Relaxed surfaces of MgAl5O8 (F-43m)

Miller indices refer to the conventional cell with roughly a = 8.1 Å. A slab's termination, or an adsorbate's site, needn't be the most stable one. Unless it was free, the lattice is the bulk crystal's, which may come from another functional.

A (100) slab (30 Al, 6 Mg and 48 O atoms), relaxed in r2SCAN with the first 30 atoms held:
84
Lattice="8.132 0 0 0 8.132 0 0 0 26.5181" pbc="T T F"
Al 2.033 2.033 11.226
Al 6.099 6.099 11.226
O 5.198 1.132 12.127
O 7 2.934 12.127
O 1.132 5.198 12.127
O 2.934 7 12.127
Al 7.099 1.033 12.226
Al 5.099 3.033 12.226
Al 3.033 5.099 12.226
Al 1.033 7.099 12.226
O 0.928 0.928 12.331
O 3.138 3.138 12.331
O 4.995 4.995 12.331
O 7.204 7.204 12.331
Mg 4.066 0 13.259
Mg 0 4.066 13.259
O 7.204 0.928 14.188
O 4.995 3.138 14.188
O 3.138 4.995 14.188
O 0.928 7.204 14.188
Al 1.033 1.033 14.292
Al 3.033 3.033 14.292
Al 5.099 5.099 14.292
Al 7.099 7.099 14.292
O 2.934 1.132 14.391
O 1.132 2.934 14.391
O 7 5.198 14.391
O 5.198 7 14.391
Al 6.099 2.033 15.292
Al 2.033 6.099 15.292
Al 6.099 2.033 7.1
O 1.184 1.195 8.189
O 2.882 2.871 8.189
O 5.26 5.25 8.19
O 6.938 6.948 8.19
Al 2.995 1.068 8.332
Al 1.071 2.998 8.332
Al 7.064 5.137 8.332
Al 5.134 7.061 8.332
O 5.034 0.968 8.398
O 7.164 3.098 8.398
O 0.77 4.836 8.416
O 3.296 7.362 8.416
Mg 4.039 4.093 9.044
Mg 0.027 8.105 9.044
Al 5.123 1.057 10.246
Al 7.075 3.009 10.246
Al 1.044 5.11 10.202
Al 3.022 7.088 10.202
O 3.137 0.965 10.309
O 0.929 3.101 10.309
O 7.167 4.994 10.311
O 2.947 5.185 10.341
O 1.119 7.013 10.341
O 5.031 7.204 10.311
O 7.026 1.106 10.363
O 5.172 2.96 10.363
O 5.031 0.928 16.207
O 1.119 1.119 16.177
O 2.947 2.947 16.177
O 7.167 3.138 16.207
O 0.929 5.031 16.209
O 5.172 5.172 16.155
O 7.026 7.026 16.155
O 3.137 7.167 16.209
Al 3.022 1.044 16.317
Al 1.044 3.022 16.317
Al 7.075 5.123 16.272
Al 5.123 7.075 16.272
Mg 0.027 0.027 17.474
Mg 4.039 4.039 17.474
O 3.296 0.77 18.102
O 0.77 3.296 18.102
O 7.164 5.034 18.12
O 5.034 7.164 18.12
Al 5.134 1.071 18.186
Al 7.064 2.995 18.186
Al 1.071 5.134 18.186
Al 2.995 7.064 18.186
O 6.938 1.184 18.328
O 5.26 2.882 18.328
O 2.882 5.261 18.329
O 1.184 6.937 18.329
Al 6.099 6.099 19.418

A (100) slab (15 Al, 3 Mg and 24 O atoms), relaxed in r2SCAN with the first 14 atoms held:
42
Lattice="5.7502 0 0 0 5.7502 0 0 0 25.5896" pbc="T T F"
O 1.562 2.875 11.226
O 4.188 2.875 11.226
Al 2.875 1.414 11.331
Al 2.875 4.336 11.331
O 1.601 0 11.43
O 4.149 0 11.43
Al 0 2.875 12.331
O 2.875 1.274 13.231
O 2.875 4.476 13.231
Al 1.461 0 13.33
Al 4.289 0 13.33
O 0 1.313 13.435
O 0 4.437 13.435
Mg 2.875 2.875 14.364
O 1.257 0 7.432
O 4.493 0 7.432
O 1.222 2.875 7.434
O 4.528 2.875 7.434
Al 0 1.441 7.473
Al 0 4.309 7.473
Al 2.875 0 8.204
Al 1.43 2.875 9.24
Al 4.32 2.875 9.24
O 0 1.628 9.337
O 0 4.122 9.337
O 2.875 1.524 9.39
O 2.875 4.226 9.39
Mg 0 0 10.315
O 1.344 0 15.247
O 4.406 0 15.247
Al 0 1.464 15.394
O 1.237 2.875 15.358
O 4.513 2.875 15.358
Al 0 4.287 15.394
Al 2.875 0 16.397
O 0 1.59 17.226
O 2.875 1.606 17.153
O 2.875 4.145 17.153
O 0 4.161 17.226
Al 1.462 2.875 17.282
Al 4.288 2.875 17.282
Mg 0 0 18.706

A (211) slab (35 Al, 7 Mg and 56 O atoms), relaxed in r2SCAN with the first 40 atoms held:
98
Lattice="5.7502 0 0 0 14.0851 0 0 0 27.5996" pbc="T T F"
O 1.601 4.041 11.404
O 4.149 4.041 11.404
O 0 8.736 11.951
Mg 2.875 0 12.14
O 2.875 1.961 12.14
Al 2.875 5.253 12.14
O 2.875 8.651 12.14
Al 2.875 10.564 12.14
Al 0 12.334 12.167
O 0 1.811 12.284
O 1.562 6.506 12.898
O 4.188 6.506 12.898
Al 1.461 2.944 12.956
Al 4.289 2.944 12.956
O 1.274 13.431 13.064
O 4.476 13.431 13.064
O 2.875 4.041 13.611
Al 0 0.558 13.8
O 0 3.956 13.8
Al 0 5.869 13.8
Al 2.875 7.639 13.827
Mg 0 9.39 13.8
O 0 11.351 13.8
O 2.875 11.202 13.944
O 1.313 1.811 14.558
O 4.437 1.811 14.558
Al 1.414 12.334 14.616
Al 4.336 12.334 14.616
O 1.601 8.736 14.724
O 4.149 8.736 14.724
O 0 13.431 15.271
Al 2.875 1.174 15.46
Al 0 2.944 15.487
Mg 2.875 4.695 15.46
O 2.875 6.656 15.46
Al 2.875 9.948 15.46
O 2.875 13.346 15.46
O 0 6.506 15.603
O 1.562 11.202 16.218
O 4.188 11.202 16.218
Mg 0 12.813 7.004
Al 2.875 12.286 7.189
O 1.594 13.41 8.236
O 4.157 13.41 8.236
Mg 2.875 9.279 8.697
Al 0 7.603 8.761
O 2.875 11.225 8.92
Al 2.875 0.416 9.1
O 0 11.238 9.215
Al 1.462 12.227 9.68
Al 4.289 12.227 9.68
O 1.603 1.576 9.837
O 4.147 1.576 9.837
O 1.307 8.743 9.756
O 4.443 8.743 9.756
Mg 0 4.663 10.262
O 2.875 13.22 10.445
Al 0 1.121 10.473
Al 2.875 2.86 10.489
O 0 6.629 10.498
Al 0 9.885 10.467
O 0 13.361 10.617
O 2.875 6.537 10.78
Al 1.445 7.579 11.238
Al 4.305 7.579 11.238
O 1.353 11.156 11.384
O 4.397 11.156 11.384
O 1.27 4.032 16.274
O 4.48 4.032 16.274
Al 1.463 7.719 16.388
Al 4.288 7.719 16.388
O 0 8.793 16.905
O 2.875 8.773 16.896
O 0 1.948 16.986
Mg 0 0.045 17.129
O 2.875 1.81 17.099
Al 0 5.281 17.16
Al 0 10.531 17.16
Al 2.875 12.277 17.165
O 1.408 6.406 17.739
O 4.342 6.406 17.739
O 1.627 13.457 17.852
O 4.123 13.457 17.852
Al 1.393 2.959 17.955
Al 4.357 2.959 17.955
Al 2.875 5.686 18.251
O 0 4.024 18.495
O 2.875 3.989 18.497
O 0 11.347 18.724
Al 2.875 0.6 18.794
O 2.875 11.383 18.76
O 1.432 1.654 19.273
O 4.318 1.654 19.273
Al 1.45 12.431 19.379
Al 4.301 12.431 19.379
Al 0 1.06 20.137
O 0 13.348 20.142
O 2.875 13.404 20.125

A (311) slab (25 Al, 5 Mg and 40 O atoms), relaxed in r2SCAN with the first 28 atoms held:
70
Lattice="5.7502 0 0 -2.8751 9.5357 0 0 0 27.5255" pbc="T T F"
O 2.875 2.798 11.722
O -1.562 7.406 11.678
O 1.562 7.406 11.678
O 0 2.676 11.89
Mg 2.875 0.867 12.064
Al 1.461 3.908 12.355
Al 4.289 3.908 12.355
Al 2.875 8.683 12.396
Al 0 6.935 12.677
O 2.875 5.103 12.809
O 0 5.051 13.01
O 1.274 0.384 13.088
O 4.476 0.384 13.088
Al 0 1.705 13.601
O 1.313 3.072 14.13
O 4.437 3.072 14.13
O 2.875 7.999 14.174
O 0 7.877 14.342
Mg 2.875 6.068 14.516
Al 0 4.349 14.848
Al -1.461 9.109 14.807
Al 1.461 9.109 14.807
Al 2.875 2.601 15.129
O 0 0.768 15.261
O 2.875 0.717 15.462
O -1.274 5.585 15.54
O 1.274 5.585 15.54
Al 0 6.906 16.053
Mg 2.875 8.215 7.253
Al 0 7.815 7.444
O -1.284 9.105 8.292
O 1.284 9.105 8.292
Al 2.875 0.776 8.964
Mg 0 5.108 9.34
O 0 7.078 9.325
O 1.599 2.036 9.506
O 4.152 2.036 9.506
O 2.875 7.133 9.545
Al 2.875 3.386 9.905
Al -1.412 8.184 9.907
Al 1.412 8.184 9.907
Al 0 1.689 10.212
O 0 9.292 10.513
O 1.563 4.714 10.639
O 4.187 4.714 10.639
O 2.875 9.453 10.673
Al 2.875 6 11.017
O 0 3.658 16.506
O -1.35 8.26 16.512
O 1.35 8.26 16.512
O 2.875 3.536 16.63
Mg 0 1.809 16.962
Al -1.404 4.852 17.33
Al 1.404 4.852 17.33
Al 0 9.509 17.293
Al 2.875 7.752 17.597
O 0 5.988 17.654
O 2.875 5.995 17.654
O 1.627 1.247 17.772
O 4.123 1.247 17.772
Al 2.875 2.622 18.498
O 1.436 3.748 18.811
O 4.314 3.748 18.811
O 2.875 8.842 18.983
O 0 8.882 18.997
Al 1.448 0.487 19.448
Al 4.302 0.487 19.448
Al 0 3.301 19.766
O 0 1.522 20.04
O 2.875 1.565 20.019
